Relaxed structures from a DFT study of interstitial Zn at the Ga core of the 30° Shockley partial in GaAs (F-43m)

They can include metastable forms and reference structures, such as a clean host or a free molecule. Learned potentials proposed many of the starting structures, and made any amorphous part.

The defect in the perfect supercell (As288Ga288Zn, charge +2), relaxed in r2SCAN:
577
Lattice="20.8284 -19.6372 0 20.8284 19.6372 0 0 0 16.0337" pbc="T T T"
As 20.83 -17.178 -0.001
Ga 23.144 -16.364 -0.001
As 16.201 -13.905 -0.001
As 23.14 -13.908 -0.001
Ga 18.515 -13.088 -0.001
Ga 25.451 -13.095 -0.001
As 11.572 -10.634 -0.001
As 18.513 -10.634 -0.001
As 25.444 -10.638 -0.001
Ga 13.886 -9.817 -0.001
Ga 20.824 -9.815 -0.001
Ga 27.748 -9.822 -0.001
Zn 32.402 -8.181 -0.001
As 13.886 -7.363 -0.001
As 20.823 -7.361 -0.001
As 27.734 -7.368 -0.001
Ga 9.26 -6.546 -0.001
Ga 16.198 -6.545 -0.001
Ga 23.131 -6.537 -0.001
Ga 29.999 -6.481 -0.001
As 9.259 -4.092 -0.001
As 16.199 -4.091 -0.001
As 23.135 -4.085 -0.001
As 37.034 -4.059 -0.001
As 30.081 -4.05 -0.001
Ga 4.636 -3.272 -0.001
Ga 11.572 -3.277 -0.001
Ga 18.511 -3.271 -0.001
Ga 25.441 -3.258 -0.001
Ga 32.398 -3.244 -0.001
As 4.63 -0.818 -0.001
As 11.572 -0.821 -0.001
As 18.513 -0.817 -0.001
As 25.452 -0.808 -0.001
As 32.4 -0.8 -0.001
As 39.348 -0.806 -0.001
Ga 0.009 0.007 -0.001
Ga 6.945 -0.007 -0.001
Ga 13.886 -0.009 -0.001
Ga 20.825 0.003 -0.001
Ga 27.763 0.013 -0.001
Ga 34.72 0.013 -0.001
As 13.888 2.449 -0.001
As 6.938 2.45 -0.001
As 20.829 2.458 -0.001
As 27.77 2.463 -0.001
As 34.716 2.463 -0.001
Ga 9.253 3.249 -0.001
Ga 16.204 3.262 -0.001
Ga 23.142 3.277 -0.001
Ga 30.084 3.281 -0.001
Ga 37.032 3.28 -0.001
As 9.233 5.716 -0.001
As 16.21 5.721 -0.001
As 23.145 5.731 -0.001
As 30.086 5.732 -0.001
Ga 11.57 6.397 -0.001
Ga 18.526 6.54 -0.001
Ga 25.459 6.55 -0.001
Ga 32.401 6.55 -0.001
As 11.571 8.949 -0.001
As 18.527 8.998 -0.001
As 25.46 9.004 -0.001
Ga 13.97 9.763 -0.001
Ga 20.844 9.822 -0.001
Ga 27.775 9.821 -0.001
As 13.937 12.295 -0.001
As 20.837 12.276 -0.001
As 27.774 12.275 -0.001
Ga 16.342 13.147 -0.001
Ga 23.155 13.096 -0.001
As 23.148 15.55 -0.001
Ga 18.539 16.381 -0.001
Ga 19.675 -16.359 2.004
As 19.671 -13.906 2.004
As 26.606 -13.914 2.005
Ga 15.044 -13.087 2.004
Ga 21.984 -13.089 2.004
As 15.043 -10.634 2.004
As 21.981 -10.634 2.004
As 28.894 -10.648 2.006
Ga 10.416 -9.817 2.004
Ga 17.356 -9.816 2.004
Ga 24.289 -9.815 2.006
As 10.416 -7.363 2.004
As 17.355 -7.362 2.004
As 24.287 -7.36 2.005
As 31.216 -7.342 2.047
Ga 12.729 -6.546 2.004
Ga 19.666 -6.542 2.004
Ga 26.587 -6.526 2.008
As 5.789 -4.09 2.004
As 12.729 -4.092 2.004
As 19.668 -4.088 2.004
As 26.601 -4.079 2.004
As 33.56 -4.049 2.006
Ga 8.103 -3.276 2.004
Ga 15.042 -3.276 2.004
Ga 21.977 -3.266 2.004
Ga 28.904 -3.249 2.008
Ga 35.888 -3.25 2.017
As 1.161 -0.814 2.004
As 8.101 -0.82 2.004
As 15.043 -0.82 2.004
As 21.982 -0.813 2.004
As 28.924 -0.803 2.005
As 35.876 -0.803 2.005
Ga 3.476 0 2.004
Ga 10.415 -0.01 2.004
Ga 17.356 -0.003 2.004
Ga 24.293 0.009 2.004
Ga 31.239 0.014 2.006
Ga 38.195 0.011 2.006
As 10.413 2.449 2.006
As 3.47 2.455 2.004
As 17.359 2.453 2.005
As 24.298 2.461 2.004
As 31.243 2.464 2.004
As 38.188 2.462 2.004
Ga 12.73 3.249 2.007
Ga 5.784 3.266 2.006
Ga 19.673 3.272 2.004
Ga 26.611 3.28 2.004
Ga 33.558 3.281 2.004
As 12.741 5.716 2.024
As 19.676 5.728 2.005
As 26.615 5.733 2.004
As 33.558 5.732 2.004
Ga 8.088 6.527 2.017
Ga 15.06 6.528 2.005
Ga 21.991 6.548 2.004
Ga 28.929 6.55 2.004
As 15.063 8.989 2.03
As 21.991 9.003 2.005
As 28.93 9.003 2.004
Ga 17.383 9.813 2.004
Ga 24.307 9.822 2.004
As 17.375 12.27 2.023
As 24.305 12.276 2.004
Ga 19.698 13.102 2.007
Ga 26.62 13.093 2.004
As 19.679 15.553 2.006
Ga 21.998 16.371 2.004
Ga 33.598 -6.48 2.074
Ga 10.37 9.763 2.074
As 20.83 -17.178 4.008
Ga 23.144 -16.363 4.009
As 16.201 -13.905 4.008
As 23.14 -13.909 4.008
Ga 18.514 -13.088 4.008
Ga 25.45 -13.094 4.011
As 11.572 -10.634 4.008
As 18.513 -10.634 4.008
As 25.446 -10.637 4.01
Ga 13.886 -9.817 4.008
Ga 20.823 -9.815 4.008
Ga 27.753 -9.825 4.024
As 13.886 -7.363 4.008
As 20.823 -7.361 4.008
As 27.744 -7.367 4.008
Ga 9.26 -6.546 4.008
Ga 16.198 -6.545 4.008
Ga 23.131 -6.537 4.01
As 9.259 -4.092 4.008
As 16.199 -4.09 4.008
As 23.136 -4.085 4.008
As 30.083 -4.058 4.009
As 37.037 -4.078 4.014
Ga 4.635 -3.272 4.008
Ga 11.572 -3.277 4.008
Ga 18.51 -3.271 4.008
Ga 25.443 -3.26 4.012
Ga 32.403 -3.248 4.024
As 4.63 -0.818 4.008
As 11.572 -0.821 4.009
As 18.513 -0.817 4.008
As 25.452 -0.809 4.008
As 32.4 -0.802 4.01
As 39.347 -0.81 4.009
Ga 0.007 0.006 4.009
Ga 6.945 -0.005 4.009
Ga 13.886 -0.008 4.008
Ga 20.825 0.004 4.008
Ga 27.763 0.013 4.01
Ga 34.718 0.014 4.011
As 13.889 2.45 4.012
As 6.941 2.452 4.009
As 20.828 2.458 4.008
As 27.77 2.463 4.008
As 34.716 2.463 4.008
Ga 9.254 3.259 4.011
Ga 16.203 3.266 4.009
Ga 23.142 3.278 4.008
Ga 30.084 3.281 4.008
Ga 37.032 3.28 4.009
As 9.252 5.72 4.014
As 16.206 5.724 4.013
As 23.144 5.731 4.008
As 30.086 5.733 4.008
Ga 11.562 6.526 4.021
Ga 18.522 6.544 4.009
Ga 25.459 6.55 4.008
Ga 32.401 6.55 4.008
As 11.585 8.988 4.035
As 18.523 9.001 4.013
As 25.46 9.004 4.008
Ga 13.895 9.815 4.022
Ga 20.84 9.822 4.009
Ga 27.775 9.821 4.008
As 13.905 12.269 4.035
As 20.837 12.276 4.012
As 27.774 12.275 4.008
Ga 16.219 13.112 4.021
Ga 23.154 13.096 4.008
As 23.148 15.55 4.009
Ga 18.529 16.377 4.011
Ga 30.012 -6.489 4.121
Ga 19.674 -16.36 6.013
As 19.671 -13.906 6.012
As 26.609 -13.912 6.013
Ga 15.044 -13.087 6.012
Ga 21.983 -13.089 6.013
As 15.043 -10.634 6.012
As 21.98 -10.635 6.013
As 28.921 -10.641 6.017
Ga 10.416 -9.817 6.012
Ga 17.355 -9.816 6.012
Ga 24.289 -9.816 6.015
Ga 31.227 -9.825 6.026
As 10.416 -7.363 6.012
As 17.355 -7.362 6.012
As 24.289 -7.361 6.013
As 31.253 -7.367 6.027
Ga 12.729 -6.546 6.012
Ga 19.666 -6.542 6.012
Ga 26.592 -6.532 6.023
Ga 33.562 -6.523 6.026
As 5.789 -4.09 6.012
As 12.729 -4.092 6.012
As 19.668 -4.088 6.012
As 26.606 -4.082 6.013
As 33.562 -4.077 6.018
Ga 8.103 -3.275 6.012
Ga 15.042 -3.275 6.012
Ga 21.977 -3.266 6.013
Ga 28.912 -3.252 6.023
Ga 35.88 -3.256 6.018
As 1.161 -0.814 6.013
As 8.101 -0.82 6.013
As 15.043 -0.82 6.013
As 21.982 -0.813 6.012
As 28.925 -0.804 6.013
As 35.875 -0.807 6.013
Ga 3.475 0.001 6.013
Ga 10.415 -0.007 6.013
Ga 17.356 -0.002 6.012
Ga 24.293 0.009 6.013
Ga 31.24 0.015 6.015
Ga 38.192 0.01 6.013
As 3.471 2.455 6.012
As 10.414 2.45 6.013
As 17.358 2.454 6.013
As 24.298 2.461 6.012
As 31.243 2.464 6.013
As 38.188 2.461 6.012
Ga 5.784 3.268 6.013
Ga 12.727 3.263 6.014
Ga 19.672 3.274 6.013
Ga 26.611 3.281 6.012
Ga 33.558 3.281 6.013
As 12.731 5.721 6.017
As 19.674 5.729 6.013
As 26.615 5.733 6.012
As 33.558 5.733 6.012
Ga 8.091 6.537 6.018
Ga 15.045 6.54 6.014
Ga 21.989 6.549 6.012
Ga 28.929 6.551 6.012
As 15.05 8.999 6.019
As 21.99 9.003 6.013
As 28.93 9.003 6.012
Ga 17.367 9.823 6.014
Ga 24.306 9.822 6.012
As 17.367 12.277 6.017
As 24.305 12.276 6.013
Ga 19.684 13.1 6.014
Ga 26.62 13.093 6.012
As 19.678 15.552 6.014
Ga 21.995 16.37 6.013
As 20.83 -17.179 8.016
Ga 23.143 -16.363 8.016
As 16.201 -13.905 8.016
As 23.14 -13.908 8.016
Ga 18.514 -13.088 8.016
Ga 25.451 -13.093 8.016
As 11.572 -10.634 8.016
As 18.512 -10.634 8.016
As 25.449 -10.637 8.016
Ga 13.886 -9.816 8.016
Ga 20.823 -9.815 8.016
Ga 27.756 -9.816 8.016
As 13.886 -7.363 8.016
As 20.823 -7.361 8.016
As 27.763 -7.361 8.016
Ga 9.26 -6.546 8.016
Ga 16.198 -6.545 8.016
Ga 23.131 -6.538 8.016
Ga 30.067 -6.529 8.016
As 9.259 -4.092 8.016
As 16.199 -4.09 8.016
As 23.136 -4.085 8.016
As 30.083 -4.079 8.016
As 37.035 -4.083 8.016
Ga 4.635 -3.272 8.016
Ga 11.572 -3.276 8.016
Ga 18.51 -3.271 8.016
Ga 25.444 -3.261 8.016
Ga 32.396 -3.254 8.016
As 4.63 -0.817 8.016
As 11.572 -0.821 8.016
As 18.513 -0.817 8.016
As 25.452 -0.81 8.016
As 32.401 -0.806 8.016
As 39.347 -0.811 8.016
Ga 0.006 0.006 8.016
Ga 6.944 -0.004 8.016
Ga 13.885 -0.006 8.016
Ga 20.825 0.004 8.016
Ga 27.763 0.013 8.016
Ga 34.717 0.013 8.016
As 6.942 2.453 8.016
As 13.887 2.451 8.016
As 20.828 2.458 8.016
As 27.77 2.464 8.016
As 34.716 2.463 8.016
Ga 9.254 3.264 8.016
Ga 16.2 3.269 8.016
Ga 23.141 3.278 8.016
Ga 30.084 3.282 8.016
Ga 37.031 3.28 8.016
As 9.255 5.723 8.016
As 16.203 5.727 8.016
As 23.144 5.731 8.016
As 30.086 5.733 8.016
Ga 11.567 6.538 8.016
Ga 18.518 6.546 8.016
Ga 25.459 6.551 8.016
Ga 32.401 6.551 8.016
As 11.574 8.997 8.016
As 18.52 9.002 8.016
As 25.46 9.004 8.016
Ga 13.886 9.822 8.016
Ga 20.836 9.823 8.016
Ga 27.775 9.821 8.016
As 13.893 12.277 8.016
As 20.836 12.277 8.016
As 27.774 12.275 8.016
Ga 16.209 13.104 8.016
Ga 23.152 13.096 8.016
As 23.148 15.549 8.016
Ga 18.524 16.375 8.016
Ga 19.674 -16.36 10.02
As 19.671 -13.906 10.02
As 26.609 -13.912 10.019
Ga 15.044 -13.087 10.02
Ga 21.983 -13.089 10.02
As 15.043 -10.634 10.021
As 21.98 -10.635 10.02
As 28.921 -10.641 10.015
Ga 10.416 -9.817 10.021
Ga 17.355 -9.816 10.021
Ga 24.289 -9.816 10.017
Ga 31.227 -9.825 10.007
As 10.416 -7.363 10.021
As 17.355 -7.362 10.02
As 24.289 -7.361 10.02
As 31.253 -7.367 10.005
Ga 12.729 -6.546 10.021
Ga 19.666 -6.542 10.02
Ga 26.593 -6.532 10.01
Ga 33.562 -6.523 10.007
As 5.789 -4.09 10.02
As 12.729 -4.092 10.02
As 19.668 -4.088 10.02
As 26.606 -4.082 10.02
As 33.562 -4.077 10.015
Ga 8.103 -3.275 10.02
Ga 15.042 -3.275 10.02
Ga 21.977 -3.266 10.02
Ga 28.912 -3.252 10.01
Ga 35.88 -3.256 10.015
As 1.161 -0.814 10.02
As 8.101 -0.82 10.02
As 15.043 -0.819 10.02
As 21.982 -0.813 10.02
As 28.925 -0.804 10.02
As 35.875 -0.807 10.019
Ga 3.475 0.001 10.02
Ga 10.415 -0.007 10.02
Ga 17.356 -0.002 10.02
Ga 24.293 0.009 10.02
Ga 31.24 0.015 10.018
Ga 38.192 0.01 10.019
As 3.471 2.455 10.02
As 10.414 2.45 10.019
As 17.358 2.454 10.019
As 24.298 2.461 10.02
As 31.243 2.464 10.02
As 38.188 2.461 10.02
Ga 5.784 3.268 10.019
Ga 12.727 3.263 10.018
Ga 19.672 3.274 10.02
Ga 26.611 3.281 10.02
Ga 33.558 3.282 10.02
As 12.732 5.721 10.015
As 19.674 5.729 10.019
As 26.615 5.733 10.02
As 33.558 5.733 10.021
Ga 8.091 6.537 10.015
Ga 15.045 6.54 10.018
Ga 21.989 6.549 10.02
Ga 28.929 6.551 10.021
As 15.05 8.999 10.013
As 21.99 9.003 10.019
As 28.93 9.003 10.021
Ga 17.367 9.823 10.018
Ga 24.306 9.822 10.02
As 17.367 12.277 10.016
As 24.305 12.276 10.02
Ga 19.684 13.1 10.018
Ga 26.62 13.093 10.02
As 19.678 15.552 10.019
Ga 21.995 16.37 10.02
Ga 30.012 -6.489 11.912
As 20.83 -17.178 12.024
Ga 23.144 -16.363 12.024
As 16.201 -13.905 12.025
As 23.139 -13.909 12.024
Ga 18.514 -13.088 12.024
Ga 25.45 -13.094 12.021
As 11.572 -10.634 12.025
As 18.513 -10.634 12.025
As 25.446 -10.637 12.023
Ga 13.886 -9.817 12.025
Ga 20.823 -9.815 12.024
Ga 27.753 -9.825 12.008
As 13.886 -7.363 12.025
As 20.823 -7.361 12.024
As 27.743 -7.367 12.024
Ga 9.26 -6.546 12.025
Ga 16.198 -6.545 12.025
Ga 23.131 -6.537 12.023
As 9.259 -4.092 12.024
As 16.199 -4.09 12.025
As 23.136 -4.085 12.024
As 30.083 -4.058 12.024
As 37.037 -4.078 12.018
Ga 4.635 -3.272 12.024
Ga 11.572 -3.277 12.024
Ga 18.51 -3.271 12.024
Ga 25.443 -3.26 12.02
Ga 32.403 -3.248 12.008
As 4.63 -0.818 12.024
As 11.572 -0.821 12.024
As 18.513 -0.817 12.024
As 25.452 -0.809 12.024
As 32.4 -0.802 12.023
As 39.347 -0.81 12.024
Ga 0.007 0.006 12.024
Ga 6.945 -0.005 12.024
Ga 13.886 -0.008 12.024
Ga 20.825 0.004 12.024
Ga 27.763 0.013 12.023
Ga 34.718 0.014 12.021
As 13.889 2.45 12.021
As 6.941 2.452 12.023
As 20.828 2.458 12.024
As 27.77 2.463 12.024
As 34.716 2.463 12.024
Ga 9.254 3.259 12.022
Ga 16.203 3.266 12.024
Ga 23.142 3.278 12.024
Ga 30.084 3.281 12.024
Ga 37.032 3.28 12.024
As 9.252 5.72 12.018
As 16.206 5.724 12.019
As 23.144 5.731 12.024
As 30.086 5.733 12.025
Ga 11.562 6.526 12.011
Ga 18.522 6.544 12.024
Ga 25.459 6.55 12.024
Ga 32.401 6.55 12.025
As 11.585 8.988 11.997
As 18.523 9.001 12.019
As 25.46 9.004 12.024
Ga 13.895 9.815 12.01
Ga 20.84 9.822 12.024
Ga 27.775 9.821 12.025
As 13.905 12.269 11.997
As 20.837 12.276 12.021
As 27.774 12.275 12.025
Ga 16.219 13.112 12.011
Ga 23.154 13.096 12.024
As 23.148 15.55 12.024
Ga 18.529 16.377 12.022
Ga 19.675 -16.359 14.028
As 19.671 -13.906 14.029
As 26.606 -13.914 14.028
Ga 15.044 -13.087 14.029
Ga 21.984 -13.089 14.028
As 15.043 -10.634 14.029
As 21.981 -10.634 14.029
As 28.894 -10.648 14.026
Ga 10.416 -9.817 14.029
Ga 17.356 -9.816 14.029
Ga 24.289 -9.815 14.026
As 10.416 -7.363 14.029
As 17.355 -7.362 14.029
As 24.287 -7.36 14.028
As 31.217 -7.342 13.986
Ga 12.729 -6.546 14.029
Ga 19.666 -6.542 14.029
Ga 26.587 -6.526 14.025
Ga 33.598 -6.48 13.958
As 5.789 -4.09 14.029
As 12.729 -4.092 14.029
As 19.668 -4.088 14.029
As 26.601 -4.079 14.028
As 33.56 -4.049 14.027
Ga 8.103 -3.276 14.029
Ga 15.042 -3.275 14.029
Ga 21.977 -3.266 14.028
Ga 28.904 -3.249 14.025
Ga 35.888 -3.25 14.015
As 1.161 -0.814 14.028
As 8.101 -0.82 14.028
As 15.043 -0.82 14.028
As 21.982 -0.813 14.029
As 28.924 -0.803 14.028
As 35.876 -0.803 14.028
Ga 3.476 0 14.028
Ga 10.415 -0.01 14.028
Ga 17.356 -0.003 14.029
Ga 24.293 0.009 14.028
Ga 31.239 0.014 14.026
Ga 38.195 0.011 14.027
As 10.413 2.449 14.027
As 3.47 2.455 14.028
As 17.359 2.453 14.028
As 24.298 2.461 14.029
As 31.243 2.464 14.029
As 38.188 2.462 14.029
Ga 12.73 3.249 14.026
Ga 5.784 3.266 14.027
Ga 19.673 3.272 14.029
Ga 26.612 3.28 14.029
Ga 33.558 3.281 14.028
As 12.741 5.717 14.009
As 19.676 5.728 14.027
As 26.615 5.733 14.029
As 33.558 5.732 14.029
Ga 8.088 6.527 14.015
Ga 15.06 6.528 14.028
Ga 21.991 6.548 14.029
Ga 28.929 6.55 14.029
As 15.063 8.989 14.002
As 21.991 9.003 14.028
As 28.93 9.003 14.029
Ga 10.37 9.763 13.958
Ga 17.384 9.813 14.028
Ga 24.307 9.822 14.029
As 17.374 12.27 14.009
As 24.305 12.276 14.028
Ga 19.698 13.102 14.026
Ga 26.62 13.093 14.029
As 19.679 15.553 14.027
Ga 21.998 16.371 14.028
